Relaxed surfaces of PtCu8 (I4/mmm)

Miller indices refer to the conventional cell with roughly a = 7.7 Å, c = 3.6 Å. A slab's termination, or an adsorbate's site, needn't be the most stable one. Unless it was free, the lattice is the bulk crystal's, which may come from another functional.

A (301) slab (32 Cu and 4 Pt atoms), relaxed in RPBE:
36
Lattice="7.8642 0 0 3.9321 6.8366 0 0 0 20.6943" pbc="T T F"
Cu 1.295 0.743 7.137
Cu 6.569 0.743 7.137
Pt 3.932 0.716 7.171
Cu 2.591 3.008 7.15
Cu 5.273 3.008 7.15
Cu 7.864 3.013 7.159
Cu 3.932 5.325 7.17
Cu 6.557 5.278 7.159
Cu 9.172 5.278 7.159
Cu 7.864 1.513 9.24
Cu 2.597 1.49 9.315
Cu 5.267 1.49 9.315
Pt 3.932 3.784 9.289
Cu 6.58 3.789 9.27
Cu 9.148 3.789 9.27
Cu 5.267 6.085 9.261
Cu 7.864 6.051 9.317
Cu 10.461 6.085 9.261
Pt 7.864 0.003 11.406
Cu 1.335 2.297 11.38
Cu 6.529 2.297 11.38
Cu 5.267 4.538 11.433
Cu 10.461 4.538 11.433
Cu 7.864 4.572 11.377
Cu 6.58 6.834 11.424
Cu 9.148 6.834 11.424
Cu 3.932 2.274 11.454
Cu 1.341 0.778 13.544
Cu 3.932 0.774 13.535
Cu 6.523 0.778 13.544
Pt 7.864 3.07 13.523
Cu 3.932 5.298 13.524
Cu 6.557 5.345 13.535
Cu 9.172 5.345 13.535
Cu 2.637 3.044 13.557
Cu 5.227 3.044 13.557

A (301) slab with H added as an adsorbate (32 Cu, 1 H and 4 Pt atoms), relaxed in RPBE with the first 18 atoms held:
37
Lattice="7.8642 0 0 3.9321 6.8366 0 0 0 20.6943" pbc="T T F"
Cu 1.295 0.743 5.887
Pt 3.932 0.716 5.921
Cu 6.569 0.743 5.887
Cu 2.591 3.008 5.9
Cu 5.273 3.008 5.9
Cu 7.864 3.013 5.909
Cu 3.932 5.325 5.92
Cu 6.557 5.278 5.909
Cu 9.172 5.278 5.909
Cu 7.864 1.513 7.99
Pt 3.932 3.784 8.039
Cu 6.58 3.789 8.02
Cu 9.148 3.789 8.02
Cu 5.267 6.085 8.011
Cu 10.461 6.085 8.011
Cu 2.597 1.49 8.065
Cu 5.267 1.49 8.065
Cu 7.864 6.051 8.067
Cu 1.33 2.295 10.144
Cu 6.539 2.292 10.128
Cu 7.872 4.563 10.142
Cu 5.219 0.004 10.189
Cu 3.943 2.267 10.22
Cu 5.266 4.523 10.203
Cu 10.457 4.531 10.194
Cu 6.574 6.827 10.177
Pt 11.789 6.834 10.17
Cu 3.916 0.747 12.291
Cu 6.523 0.742 12.342
Cu 1.35 0.752 12.307
Cu 2.635 3.033 12.292
Pt 7.868 3.053 12.327
Cu 3.933 5.279 12.289
Cu 6.555 5.34 12.295
Cu 9.172 5.326 12.275
Cu 5.211 3.021 12.351
H 6.686 2.309 13.334

A (301) slab with H added as an adsorbate (32 Cu, 1 H and 4 Pt atoms), relaxed in RPBE with the first 18 atoms held:
37
Lattice="7.8642 0 0 3.9321 6.8366 0 0 0 20.6943" pbc="T T F"
Cu 1.295 0.743 5.887
Pt 3.932 0.716 5.921
Cu 6.569 0.743 5.887
Cu 2.591 3.008 5.9
Cu 5.273 3.008 5.9
Cu 7.864 3.013 5.909
Cu 3.932 5.325 5.92
Cu 6.557 5.278 5.909
Cu 9.172 5.278 5.909
Cu 7.864 1.513 7.99
Pt 3.932 3.784 8.039
Cu 6.58 3.789 8.02
Cu 9.148 3.789 8.02
Cu 5.267 6.085 8.011
Cu 10.461 6.085 8.011
Cu 2.597 1.49 8.065
Cu 5.267 1.49 8.065
Cu 7.864 6.051 8.067
Cu 1.328 2.29 10.139
Cu 6.537 2.29 10.139
Cu 7.864 4.561 10.148
Cu 2.638 0.002 10.188
Cu 5.226 0.002 10.188
Cu 3.932 2.263 10.216
Cu 5.27 4.526 10.195
Cu 10.458 4.526 10.195
Pt 3.932 6.824 10.163
Cu 1.341 0.736 12.349
Cu 6.523 0.736 12.349
Cu 3.932 0.752 12.29
Cu 2.642 3.026 12.307
Cu 5.222 3.026 12.307
Pt 7.864 3.052 12.335
Cu 3.932 5.267 12.289
Cu 6.559 5.328 12.276
Cu 9.169 5.328 12.276
H 7.864 1.708 13.365

A (301) slab with H added as an adsorbate (32 Cu, 1 H and 4 Pt atoms), relaxed in RPBE with the first 18 atoms held:
37
Lattice="7.8642 0 0 3.9321 6.8366 0 0 0 20.6943" pbc="T T F"
Cu 1.295 0.743 5.887
Pt 3.932 0.716 5.921
Cu 6.569 0.743 5.887
Cu 2.591 3.008 5.9
Cu 5.273 3.008 5.9
Cu 7.864 3.013 5.909
Cu 3.932 5.325 5.92
Cu 6.557 5.278 5.909
Cu 9.172 5.278 5.909
Cu 7.864 1.513 7.99
Pt 3.932 3.784 8.039
Cu 6.58 3.789 8.02
Cu 9.148 3.789 8.02
Cu 5.267 6.085 8.011
Cu 10.461 6.085 8.011
Cu 2.597 1.49 8.065
Cu 5.267 1.49 8.065
Cu 7.864 6.051 8.067
Cu 1.341 2.284 10.146
Cu 6.524 2.294 10.132
Cu 7.852 4.585 10.144
Pt 0.005 0.007 10.174
Cu 5.205 0.002 10.197
Cu 3.927 2.263 10.221
Cu 5.269 4.546 10.204
Cu 10.46 4.542 10.182
Cu 6.571 6.831 10.15
Cu 3.9 0.764 12.333
Cu 6.5 0.77 12.3
Cu 5.212 3.038 12.303
Cu 2.619 3.054 12.303
Pt 7.845 3.056 12.256
Cu 3.903 5.282 12.291
Cu 9.175 5.324 12.289
Cu 1.322 0.757 12.368
Cu 6.55 5.342 12.368
H 2.601 0.004 13.262

A (301) slab with CH3 added as an adsorbate (1 C, 32 Cu, 3 H and 4 Pt atoms), relaxed in RPBE with the first 18 atoms held:
40
Lattice="7.8642 0 0 3.9321 6.8366 0 0 0 20.6943" pbc="T T F"
Cu 1.295 0.743 5.887
Pt 3.932 0.716 5.921
Cu 6.569 0.743 5.887
Cu 2.591 3.008 5.9
Cu 5.273 3.008 5.9
Cu 7.864 3.013 5.909
Cu 3.932 5.325 5.92
Cu 6.557 5.278 5.909
Cu 9.172 5.278 5.909
Cu 7.864 1.513 7.99
Pt 3.932 3.784 8.039
Cu 6.58 3.789 8.02
Cu 9.148 3.789 8.02
Cu 5.267 6.085 8.011
Cu 10.461 6.085 8.011
Cu 2.597 1.49 8.065
Cu 5.267 1.49 8.065
Cu 7.864 6.051 8.067
Pt 7.864 0.006 10.16
Cu 3.932 2.271 10.21
Cu 6.562 2.309 10.169
Cu 9.168 2.309 10.169
Cu 5.274 4.533 10.189
Cu 7.864 4.54 10.162
Cu 10.456 4.533 10.189
Cu 6.58 6.833 10.178
Cu 9.15 6.833 10.178
Cu 1.345 0.762 12.297
Cu 3.934 0.765 12.284
Cu 6.524 0.764 12.3
Cu 2.642 3.04 12.298
Cu 5.224 3.04 12.295
Cu 3.934 5.291 12.282
Cu 6.556 5.339 12.282
Cu 9.177 5.341 12.278
Pt 7.866 3.06 12.513
C 7.869 3.001 14.629
H 8.502 2.178 14.983
H 6.844 2.857 14.991
H 8.262 3.954 15.008

A (301) slab with CH3 added as an adsorbate (1 C, 32 Cu, 3 H and 4 Pt atoms), relaxed in RPBE with the first 18 atoms held:
40
Lattice="7.8642 0 0 3.9321 6.8366 0 0 0 20.6943" pbc="T T F"
Cu 1.295 0.743 5.887
Pt 3.932 0.716 5.921
Cu 6.569 0.743 5.887
Cu 2.591 3.008 5.9
Cu 5.273 3.008 5.9
Cu 7.864 3.013 5.909
Cu 3.932 5.325 5.92
Cu 6.557 5.278 5.909
Cu 9.172 5.278 5.909
Cu 7.864 1.513 7.99
Pt 3.932 3.784 8.039
Cu 6.58 3.789 8.02
Cu 9.148 3.789 8.02
Cu 5.267 6.085 8.011
Cu 10.461 6.085 8.011
Cu 2.597 1.49 8.065
Cu 5.267 1.49 8.065
Cu 7.864 6.051 8.067
Cu 1.348 2.295 10.127
Cu 6.529 2.283 10.144
Cu 7.886 4.586 10.144
Cu 2.668 0.008 10.199
Pt 7.861 0.016 10.178
Cu 3.944 2.259 10.22
Cu 5.278 4.547 10.16
Cu 10.463 4.549 10.204
Cu 9.162 6.831 10.175
Cu 1.378 0.766 12.292
Cu 3.991 0.757 12.342
Cu 2.665 3.035 12.294
Pt 7.899 3.049 12.25
Cu 5.261 3.061 12.273
Cu 3.99 5.268 12.266
Cu 6.563 5.313 12.262
Cu 6.541 0.726 12.391
Cu 9.198 5.351 12.371
C 5.297 0.046 14.103
H 4.405 0.555 14.508
H 6.169 0.558 14.549
H 9.219 5.861 14.52
